Relaxed structures: Fm-3m CaF2(111) on Fm-3m RbF(100)

6 cells of CaF2(111) on 5 of RbF(100), with [10-1] along [011]; the film is strained by +3.0% and −0.9% in the plane and −0.9% along its normal. The learned potential PET-MAD placed the film on the substrate, for up to three pairs of terminations. DFT then relaxed up to 6 Å on each side of the interface, with the rest of the substrate held and the rest of the film rigid, and the same atoms of each slab alone.

The interface (36 Ca, 107 F and 35 Rb atoms), relaxed in r2SCAN+rVV10:
178
Lattice="3.9514 0 0 0 19.7571 0 0 0 50.4" pbc="T T F"
Rb 0 0.001 6.929
Rb 0 3.952 6.929
Rb 0 7.904 6.929
Rb 0 11.855 6.929
Rb 0 15.806 6.929
F 1.975 1.975 6.982
F 1.975 5.927 6.982
F 1.975 9.878 6.982
F 1.975 13.829 6.982
F 1.975 17.781 6.982
F 0.001 0.005 9.703
Rb 1.985 1.984 9.733
F 0.001 3.956 9.703
Rb 1.985 5.936 9.733
F 0.001 7.907 9.703
Rb 1.985 9.887 9.733
F 0.001 11.859 9.703
Rb 1.985 13.839 9.733
F 0.001 15.81 9.703
Rb 1.985 17.79 9.733
Rb 0 0 12.528
F 1.976 1.976 12.528
Rb 0 3.951 12.528
F 1.976 5.927 12.528
Rb 0 7.903 12.528
F 1.976 9.879 12.528
Rb 0 11.854 12.528
F 1.976 13.83 12.528
Rb 0 15.806 12.528
F 1.976 17.781 12.528
F 0 0 15.323
Rb 1.976 1.976 15.323
F 0 3.951 15.323
Rb 1.976 5.927 15.323
F 0 7.903 15.323
Rb 1.976 9.879 15.323
F 0 11.854 15.323
Rb 1.976 13.83 15.323
F 0 15.806 15.323
Rb 1.976 17.781 15.323
Rb 0 0 18.117
F 1.976 1.976 18.117
Rb 0 3.951 18.117
F 1.976 5.927 18.117
Rb 0 7.903 18.117
F 1.976 9.879 18.117
Rb 0 11.854 18.117
F 1.976 13.83 18.117
Rb 0 15.806 18.117
F 1.976 17.781 18.117
Rb 1.974 2.005 20.874
Rb 2.002 9.868 20.856
F 0.023 11.921 20.863
Rb 1.995 13.823 20.904
Rb 1.976 17.774 20.92
F 3.95 19.751 20.886
F 0.003 4.064 20.993
Rb 1.988 5.974 20.98
F 0.022 7.877 20.987
F 0.011 15.715 21.042
F 1.882 2.069 23.504
F 2.08 9.979 23.473
Rb 0.107 11.836 23.646
F 1.966 17.737 23.599
Rb 3.922 0.026 23.683
Rb 3.852 4 23.836
Rb 0.113 8.094 23.929
Rb 3.941 15.806 23.907
F 2.11 6.203 24.495
F 2.096 13.585 24.528
F 2.183 8.797 26.26
F 0.183 12.033 26.331
F 2.198 15.691 26.329
F 0.183 5.299 26.36
F 0.2 18.768 26.36
F 2.231 2.2 26.453
Ca 2.161 13.276 26.839
Ca 2.16 6.511 26.863
Ca 2.19 0.064 27.246
Ca 0.201 9.895 27.179
Ca 0.225 16.601 27.239
Ca 0.228 3.283 27.31
F 0.201 7.648 27.767
F 0.207 14.363 27.755
F 2.171 10.986 27.875
F 0.227 1.09 27.998
F 2.184 4.368 27.966
F 2.19 17.678 28.005
F 2.178 6.654 29.395
F 0.202 9.928 29.442
F 2.181 13.261 29.354
F 2.194 0.088 29.54
F 0.214 16.532 29.492
F 0.211 3.357 29.552
Ca 0.204 7.725 30.156
Ca 2.18 11.052 30.189
Ca 0.207 14.295 30.155
Ca 0.214 1.166 30.297
Ca 2.186 4.503 30.251
Ca 2.19 17.616 30.286
F 2.187 2.266 31.025
F 0.208 5.564 31.003
F 2.181 8.839 30.972
F 0.206 12.133 30.97
F 2.186 15.404 30.986
F 0.214 18.706 31.02
F 0.209 1.2 32.56
F 2.185 4.492 32.56
F 0.209 7.785 32.56
F 2.185 11.078 32.56
F 0.209 14.371 32.56
F 2.185 17.664 32.56
Ca 2.185 2.285 33.329
Ca 0.209 5.578 33.329
Ca 2.185 8.87 33.329
Ca 0.209 12.163 33.329
Ca 2.185 15.456 33.329
Ca 0.209 18.749 33.329
F 2.185 0.077 34.098
F 0.209 3.37 34.098
F 2.185 6.663 34.098
F 0.209 9.955 34.098
F 2.185 13.248 34.098
F 0.209 16.541 34.098
F 2.185 2.297 35.667
F 0.209 5.59 35.667
F 2.185 8.883 35.667
F 0.209 12.176 35.667
F 2.185 15.469 35.667
F 0.209 18.762 35.667
Ca 2.185 0.089 36.436
Ca 0.209 3.382 36.436
Ca 2.185 6.675 36.436
Ca 0.209 9.968 36.436
Ca 2.185 13.261 36.436
Ca 0.209 16.554 36.436
F 0.209 1.175 37.204
F 2.185 4.467 37.204
F 0.209 7.76 37.204
F 2.185 11.053 37.204
F 0.209 14.346 37.204
F 2.185 17.639 37.204
F 2.185 0.124 38.775
F 0.21 3.417 38.775
F 2.185 6.71 38.775
F 0.21 10.003 38.775
F 2.185 13.296 38.775
F 0.21 16.589 38.775
Ca 0.205 1.215 39.548
Ca 2.18 4.508 39.548
Ca 0.205 7.801 39.548
Ca 2.18 11.094 39.548
Ca 0.205 14.387 39.548
Ca 2.18 17.679 39.548
F 2.185 2.305 40.316
F 0.209 5.598 40.316
F 2.185 8.891 40.316
F 0.209 12.184 40.316
F 2.185 15.477 40.316
F 0.209 18.769 40.316
F 0.216 1.256 41.862
F 2.191 4.549 41.862
F 0.216 7.842 41.862
F 2.191 11.135 41.862
F 0.216 14.428 41.862
F 2.191 17.721 41.862
Ca 2.189 2.342 42.637
Ca 0.213 5.635 42.637
Ca 2.189 8.928 42.637
Ca 0.213 12.22 42.637
Ca 2.189 15.513 42.637
Ca 0.213 18.806 42.637
F 2.191 0.155 43.431
F 0.216 3.447 43.431
F 2.191 6.74 43.431
F 0.216 10.033 43.431
F 2.191 13.326 43.431
F 0.216 16.619 43.431

The strained slab of Fm-3m CaF2(111) alone (36 Ca and 72 F atoms), relaxed in r2SCAN+rVV10:
108
Lattice="3.9514 0 0 0 19.7571 0 0 0 30.24" pbc="T T F"
F 2.191 2.233 6.573
F 0.216 5.526 6.573
F 2.191 8.818 6.573
F 0.216 12.111 6.573
F 2.191 15.404 6.573
F 0.216 18.697 6.573
Ca 2.189 0.042 7.365
Ca 0.213 3.335 7.365
Ca 2.189 6.628 7.365
Ca 0.213 9.92 7.365
Ca 2.189 13.213 7.365
Ca 0.213 16.506 7.365
F 0.214 1.13 8.14
F 2.19 4.423 8.14
F 0.214 7.716 8.14
F 2.19 11.008 8.14
F 0.214 14.301 8.14
F 2.19 17.594 8.14
F 2.189 0.079 9.684
F 0.214 3.372 9.684
F 2.189 6.664 9.684
F 0.214 9.957 9.684
F 2.189 13.25 9.684
F 0.214 16.543 9.684
Ca 0.212 1.169 10.455
Ca 2.187 4.462 10.455
Ca 0.212 7.755 10.455
Ca 2.187 11.047 10.455
Ca 0.212 14.34 10.455
Ca 2.187 17.633 10.455
F 2.188 2.259 11.226
F 0.212 5.552 11.226
F 2.188 8.845 11.226
F 0.212 12.138 11.226
F 2.188 15.431 11.226
F 0.212 18.724 11.226
F 0.211 1.211 12.796
F 2.187 4.503 12.796
F 0.211 7.796 12.796
F 2.187 11.089 12.796
F 0.211 14.382 12.796
F 2.187 17.675 12.796
Ca 2.186 2.296 13.565
Ca 0.21 5.589 13.565
Ca 2.186 8.881 13.565
Ca 0.21 12.174 13.565
Ca 2.186 15.467 13.565
Ca 0.21 18.76 13.565
F 2.186 0.088 14.334
F 0.21 3.381 14.334
F 2.186 6.674 14.334
F 0.21 9.966 14.334
F 2.186 13.259 14.334
F 0.21 16.552 14.334
F 2.187 2.308 15.903
F 0.211 5.601 15.903
F 2.187 8.894 15.903
F 0.211 12.187 15.903
F 2.187 15.48 15.903
F 0.211 18.773 15.903
Ca 2.186 0.101 16.672
Ca 0.21 3.393 16.672
Ca 2.186 6.686 16.672
Ca 0.21 9.979 16.672
Ca 2.186 13.272 16.672
Ca 0.21 16.565 16.672
F 0.21 1.185 17.44
F 2.186 4.478 17.44
F 0.21 7.771 17.44
F 2.186 11.064 17.44
F 0.21 14.357 17.44
F 2.186 17.65 17.44
F 2.187 0.136 19.011
F 0.211 3.428 19.011
F 2.187 6.721 19.011
F 0.211 10.014 19.011
F 2.187 13.307 19.011
F 0.211 16.6 19.011
Ca 0.206 1.226 19.784
Ca 2.182 4.519 19.784
Ca 0.206 7.812 19.784
Ca 2.182 11.105 19.784
Ca 0.206 14.398 19.784
Ca 2.182 17.69 19.784
F 2.187 2.316 20.552
F 0.211 5.609 20.552
F 2.187 8.902 20.552
F 0.211 12.195 20.552
F 2.187 15.488 20.552
F 0.211 18.78 20.552
F 0.217 1.267 22.098
F 2.193 4.56 22.098
F 0.217 7.853 22.098
F 2.193 11.146 22.098
F 0.217 14.439 22.098
F 2.193 17.732 22.098
Ca 2.19 2.353 22.873
Ca 0.214 5.646 22.873
Ca 2.19 8.939 22.873
Ca 0.214 12.231 22.873
Ca 2.19 15.524 22.873
Ca 0.214 18.817 22.873
F 2.193 0.166 23.667
F 0.217 3.459 23.667
F 2.193 6.751 23.667
F 0.217 10.044 23.667
F 2.193 13.337 23.667
F 0.217 16.63 23.667
